Relaxed structures: R-3m BaSiF6(11-20) on Fm-3m CaO(100)

2 cells of BaSiF6(11-20) on 5 of CaO(100), with [1-10-1] along [001]; the film is strained by +2.0% and −1.4% in the plane and +0.1% along its normal. The learned potential PET-MAD placed the film on the substrate, for up to three pairs of terminations. DFT then relaxed up to 6 Å on each side of the interface, with the rest of the substrate held and the rest of the film rigid, and the same atoms of each slab alone.

The interface (12 Ba, 40 Ca, 72 F, 40 O and 12 Si atoms), relaxed in r2SCAN+rVV10:
176
Lattice="3.3892 3.3892 0 -10.1675 6.7783 0 0 0 53.76" pbc="T T F"
Ca -1.694 1.692 7.19
O -3.39 3.386 7.221
O -0.001 3.386 7.221
Ca -5.083 5.081 7.19
Ca -1.694 5.081 7.19
O -6.779 6.775 7.221
O -3.39 6.775 7.221
Ca -8.472 8.47 7.19
Ca -5.083 8.47 7.19
O -6.779 10.165 7.221
O -1.695 1.694 9.566
O 1.694 1.694 9.566
Ca -3.389 3.388 9.556
Ca 0.001 3.388 9.556
Ca 3.39 3.388 9.556
O -5.085 5.084 9.566
O -1.695 5.084 9.566
Ca -6.778 6.777 9.556
Ca -3.389 6.777 9.556
O -5.085 8.473 9.566
O 0 0 11.948
Ca -1.695 1.695 11.948
Ca 1.695 1.695 11.948
O -3.389 3.389 11.948
O 0 3.389 11.948
Ca -5.084 5.084 11.948
Ca -1.695 5.084 11.948
O -6.778 6.778 11.948
O -3.389 6.778 11.948
Ca -5.084 8.473 11.948
Ca 0 0 14.344
O -1.695 1.695 14.344
O 1.695 1.695 14.344
Ca -3.389 3.389 14.344
Ca 0 3.389 14.344
O -5.084 5.084 14.344
O -1.695 5.084 14.344
Ca -6.778 6.778 14.344
Ca -3.389 6.778 14.344
O -5.084 8.473 14.344
O 0 0 16.741
Ca -1.695 1.695 16.741
Ca 1.695 1.695 16.741
O -3.389 3.389 16.741
O 0 3.389 16.741
Ca -5.084 5.084 16.741
Ca -1.695 5.084 16.741
O -6.778 6.778 16.741
O -3.389 6.778 16.741
Ca -5.084 8.473 16.741
Ca 0 0 19.137
O -1.695 1.695 19.137
O 1.695 1.695 19.137
Ca -3.389 3.389 19.137
Ca 0 3.389 19.137
O -5.084 5.084 19.137
O -1.695 5.084 19.137
Ca -6.778 6.778 19.137
Ca -3.389 6.778 19.137
O -5.084 8.473 19.137
Ca -1.694 1.698 21.515
Ca 1.698 1.697 21.536
O -0.021 3.413 21.543
Ca -5.086 5.081 21.515
Ca -1.695 5.084 21.519
O -10.163 6.779 21.527
O -6.785 6.779 21.526
O -3.368 6.755 21.541
Ca -5.088 8.472 21.534
O -3.39 3.389 21.554
O -1.735 1.738 23.755
O -5.045 5.042 23.756
Ca -0.019 0.038 23.884
Ca -3.391 3.389 23.911
Ca -6.761 6.741 23.884
Ca -3.433 6.804 23.948
O -8.435 8.453 23.899
O -5.124 8.495 23.891
Ca 0.041 3.366 23.954
O -1.698 5.085 24.363
F -0.285 2.838 26.242
F 2.403 3.876 26.152
F -5.822 6.305 26.156
F -3.13 7.33 26.235
F -2.426 2.246 27.046
F -4.401 4.54 27.084
Ba -1.715 5.086 27.12
Si -0.841 1.686 27.337
Si -5.99 5.101 27.336
F -7.579 5.669 27.541
Ba -6.809 8.475 27.457
F 0.742 1.111 27.56
F 1.984 3.944 28.472
F -5.45 6.23 28.485
F -2.808 7.333 28.547
F -0.638 2.841 28.551
F -2.996 4.524 29.713
F -0.441 5.659 29.707
F -8.04 7.924 29.763
F -5.558 9.039 29.757
F 0.109 0.659 30.898
F -1.853 2.75 30.947
Si -3.414 3.396 30.909
Ba 0.789 3.412 30.907
F -4.974 4.044 30.934
F -6.935 6.133 30.912
Si -8.497 6.785 30.936
Ba -4.23 6.771 30.907
F -2.975 4.527 32.108
F -0.474 5.655 32.104
F -8.059 7.916 32.108
F -5.558 9.044 32.104
F -0.43 2.833 33.3
F 2.07 3.961 33.3
F -5.513 6.222 33.3
F -3.014 7.351 33.3
F 0.682 1.04 34.489
Si -0.876 1.704 34.487
F -2.433 2.37 34.486
F -4.402 4.43 34.489
Si -5.96 5.093 34.487
Ba -1.721 5.095 34.487
F -7.517 5.759 34.486
Ba -6.805 8.484 34.487
F -0.433 2.833 35.676
F 2.067 3.96 35.673
F -5.517 6.222 35.676
F -3.016 7.35 35.673
F -2.972 4.528 36.869
F -0.472 5.656 36.868
F -8.055 7.917 36.869
F -5.556 9.045 36.868
F 0.109 0.676 38.054
F -1.86 2.735 38.058
Si -3.418 3.398 38.056
Ba 0.821 3.4 38.056
F -4.975 4.065 38.054
F -6.944 6.124 38.058
Si -8.502 6.787 38.056
Ba -4.263 6.789 38.056
F -2.975 4.527 39.245
F -0.474 5.655 39.242
F -8.059 7.916 39.245
F -5.558 9.044 39.242
F -0.43 2.833 40.438
F 2.07 3.961 40.437
F -5.513 6.222 40.438
F -3.014 7.351 40.437
F 0.682 1.055 41.63
Si -0.877 1.704 41.615
F -2.436 2.353 41.62
F -4.402 4.444 41.63
Si -5.961 5.093 41.615
F -7.52 5.742 41.62
Ba -1.722 5.095 41.667
Ba -6.805 8.484 41.667
F -0.452 2.836 42.812
F 2.079 3.96 42.809
F -5.535 6.225 42.812
F -3.005 7.35 42.809
F -3.043 4.543 44.069
F -0.382 5.649 44.059
F -8.127 7.932 44.069
F -5.466 9.039 44.059
Ba 0.821 3.4 45.153
Ba -4.263 6.79 45.153
F 0.043 0.558 45.262
F -1.794 2.852 45.287
Si -3.418 3.399 45.299
F -5.04 3.947 45.262
F -6.878 6.241 45.287
Si -8.501 6.788 45.299
F -3.104 4.578 46.434
F -0.361 5.606 46.425
F -8.188 7.967 46.434
F -5.445 8.995 46.425

The strained slab of R-3m BaSiF6(11-20) alone (12 Ba, 72 F and 12 Si atoms), relaxed in r2SCAN+rVV10:
96
Lattice="3.3892 3.3892 0 -10.1675 6.7783 0 0 0 33.6" pbc="T T F"
F -0.559 2.89 6.68
F 2.185 3.92 6.682
F -5.645 6.279 6.677
F -2.891 7.309 6.678
F 0.743 1.165 7.844
Si -0.88 1.71 7.811
F -2.503 2.254 7.834
F -4.343 4.554 7.832
Si -5.964 5.099 7.807
F -7.585 5.645 7.83
Ba -1.729 5.099 7.936
Ba -6.811 8.488 7.937
F -0.516 2.855 9.04
F 2.142 3.954 9.038
F -5.605 6.239 9.044
F -2.94 7.347 9.04
F -2.991 4.537 10.263
F -0.462 5.663 10.262
F -8.073 7.927 10.266
F -5.546 9.05 10.264
F 0.102 0.664 11.449
Ba 0.813 3.404 11.414
F -4.982 4.05 11.447
Ba -4.271 6.792 11.414
F -1.864 2.756 11.452
Si -3.422 3.405 11.457
F -6.949 6.146 11.451
Si -8.507 6.793 11.457
F -2.98 4.534 12.634
F -0.479 5.662 12.631
F -8.064 7.923 12.634
F -5.563 9.051 12.631
F -0.434 2.84 13.827
F 2.065 3.968 13.826
F -5.518 6.229 13.827
F -3.019 7.357 13.826
F 0.677 1.047 15.016
Si -0.881 1.71 15.014
F -2.438 2.377 15.012
F -4.407 4.436 15.016
Si -5.965 5.1 15.014
Ba -1.726 5.101 15.013
F -7.522 5.766 15.012
Ba -6.81 8.491 15.013
F -0.438 2.84 16.203
F 2.063 3.967 16.2
F -5.522 6.229 16.203
F -3.021 7.356 16.2
F -2.976 4.535 17.395
F -0.477 5.663 17.395
F -8.06 7.924 17.395
F -5.561 9.052 17.395
F 0.104 0.682 18.581
F -1.865 2.742 18.585
Si -3.423 3.405 18.582
Ba 0.816 3.407 18.582
F -4.98 4.072 18.581
F -6.949 6.131 18.585
Si -8.507 6.794 18.582
Ba -4.268 6.796 18.582
F -2.98 4.534 19.772
F -0.479 5.662 19.769
F -8.064 7.923 19.772
F -5.563 9.051 19.769
F -0.434 2.84 20.964
F 2.065 3.968 20.964
F -5.518 6.229 20.964
F -3.019 7.357 20.964
Si -0.882 1.711 22.141
F -2.441 2.36 22.147
Si -5.966 5.1 22.141
F -7.525 5.749 22.147
F 0.677 1.062 22.156
F -4.407 4.451 22.156
Ba -1.726 5.102 22.193
Ba -6.81 8.491 22.193
F -0.456 2.843 23.339
F 2.074 3.967 23.335
F -5.54 6.232 23.339
F -3.009 7.356 23.335
F -3.048 4.549 24.596
F -0.386 5.656 24.585
F -8.132 7.939 24.596
F -5.47 9.045 24.585
Ba 0.816 3.407 25.679
Ba -4.268 6.796 25.679
F 0.039 0.565 25.789
F -1.799 2.859 25.813
Si -3.422 3.406 25.826
F -5.045 3.954 25.789
F -6.882 6.248 25.813
Si -8.506 6.795 25.826
F -3.109 4.585 26.961
F -0.366 5.612 26.952
F -8.192 7.974 26.961
F -5.45 9.002 26.952
